Relaxed structures: Hg0.6875Cd0.3125Te/Hg0.3125Zn0.5625Cd0.125Te on CdTe(001)

Each layer is strained to the substrate's lattice, and an alloy is one quasirandom cell.

Bulk Hg0.3125Zn0.5625Cd0.125Te, strained in its (001) plane (2 Cd, 5 Hg, 16 Te and 9 Zn atoms), relaxed in r2SCAN+rVV10:
32
Lattice="9.232 0 0 0 9.232 0 0 0 11.9014" pbc="T T T"
Hg 0.039 4.706 0.771
Hg 4.59 4.709 0.768
Hg 0.039 9.162 0.776
Zn 4.59 9.17 0.777
Te 6.815 9.104 2.234
Te 2.427 9.22 2.333
Te 6.932 4.724 2.36
Te 2.311 4.618 2.452
Zn 2.343 2.269 3.796
Hg 6.877 2.256 3.783
Zn 2.342 6.954 3.77
Zn 6.89 6.955 3.774
Te 0.001 7.033 5.093
Te 0.103 2.199 5.24
Te 4.613 6.925 5.206
Te 4.505 2.313 5.362
Zn 0.02 9.178 6.646
Cd 0.007 4.667 6.667
Zn 4.592 4.677 6.682
Zn 4.596 9.181 6.665
Te 6.926 9.135 8.026
Te 6.807 4.711 8.15
Te 2.306 9.111 8.06
Te 2.413 4.721 8.182
Hg 2.36 2.255 9.618
Cd 6.883 2.265 9.604
Zn 2.34 6.956 9.61
Zn 6.884 6.962 9.581
Te 0.001 6.93 10.93
Te 4.606 7.054 11.055
Te 9.229 2.318 11.158
Te 4.631 2.203 11.291

A superlattice of the two layers (8 Cd, 27 Hg, 48 Te and 13 Zn atoms), relaxed in r2SCAN:
96
Lattice="9.232 0 0 0 9.232 0 0 0 37.4773" pbc="T T T"
Hg 0.021 4.634 0.827
Hg 4.603 4.64 0.872
Hg 0.021 9.213 0.855
Cd 4.601 9.211 0.899
Te 6.936 0.003 2.477
Te 2.298 4.629 2.509
Te 6.94 4.613 2.461
Te 2.304 9.217 2.526
Hg 2.306 2.312 4.125
Hg 6.931 2.312 4.112
Hg 6.93 6.919 4.109
Hg 2.305 6.918 4.157
Te 4.623 2.311 5.753
Te 9.229 2.309 5.757
Te 4.631 6.917 5.762
Te 9.22 6.923 5.766
Hg 4.622 0.001 7.386
Hg 9.229 0.003 7.389
Cd 4.622 4.61 7.388
Hg 9.229 4.612 7.39
Te 6.926 0 9.034
Te 2.314 4.622 9.015
Te 6.919 4.617 9.025
Te 2.308 9.226 9.022
Hg 2.306 2.311 10.647
Cd 6.928 2.314 10.646
Cd 2.305 6.919 10.656
Cd 6.927 6.919 10.654
Te 4.624 2.309 12.271
Te 9.228 2.323 12.281
Te -0.001 6.914 12.288
Te 4.617 6.925 12.277
Cd 4.619 0.004 13.895
Hg 9.226 0.006 13.903
Hg 4.621 4.613 13.914
Hg 9.228 4.614 13.949
Te 2.313 0.024 15.513
Te 6.915 0.016 15.534
Te 2.326 4.597 15.56
Te 6.906 4.607 15.582
Hg 2.336 6.942 17.124
Hg 2.338 2.292 17.213
Hg 6.889 2.293 17.223
Hg 6.886 6.944 17.171
Te 0.017 6.923 18.738
Te 0.003 2.322 18.799
Te 4.587 7.04 18.839
Te 4.609 2.207 18.9
Hg 0.044 4.652 20.4
Hg 4.58 4.653 20.378
Hg 0.05 9.216 20.384
Zn 4.586 9.216 20.371
Te 6.811 9.129 21.824
Te 2.434 0.013 21.946
Te 6.924 4.701 21.967
Te 2.313 4.595 22.08
Zn 6.884 6.957 23.345
Hg 6.868 2.25 23.41
Zn 2.342 2.266 23.441
Zn 2.342 6.956 23.365
Te 9.226 7.033 24.682
Te 4.616 6.93 24.797
Te 0.096 2.192 24.865
Te 4.506 2.312 24.991
Cd 0.005 4.673 26.27
Zn 4.591 4.692 26.283
Zn 0.019 9.164 26.257
Zn 4.596 9.173 26.272
Te 6.923 9.13 27.631
Te 2.306 9.105 27.663
Te 2.413 4.721 27.784
Te 6.804 4.71 27.754
Hg 2.36 2.249 29.226
Cd 6.875 2.26 29.21
Zn 2.343 6.954 29.21
Zn 6.882 6.96 29.178
Te 0.001 6.931 30.516
Te 4.606 7.058 30.651
Te 9.225 2.319 30.758
Te 4.627 2.191 30.905
Hg 0.038 4.716 32.262
Hg 4.591 4.716 32.259
Hg 0.038 9.158 32.264
Zn 4.589 9.156 32.297
Te 6.829 9.086 33.745
Te 6.93 4.742 33.844
Te 2.408 9.201 33.842
Te 2.312 4.636 33.932
Zn 2.333 2.281 35.249
Hg 6.904 2.265 35.238
Zn 2.329 6.944 35.3
Zn 6.904 6.945 35.301
Te 0.002 6.941 36.648
Te 0.114 2.293 36.703
Te 4.616 6.938 36.701
Te 4.505 2.296 36.762
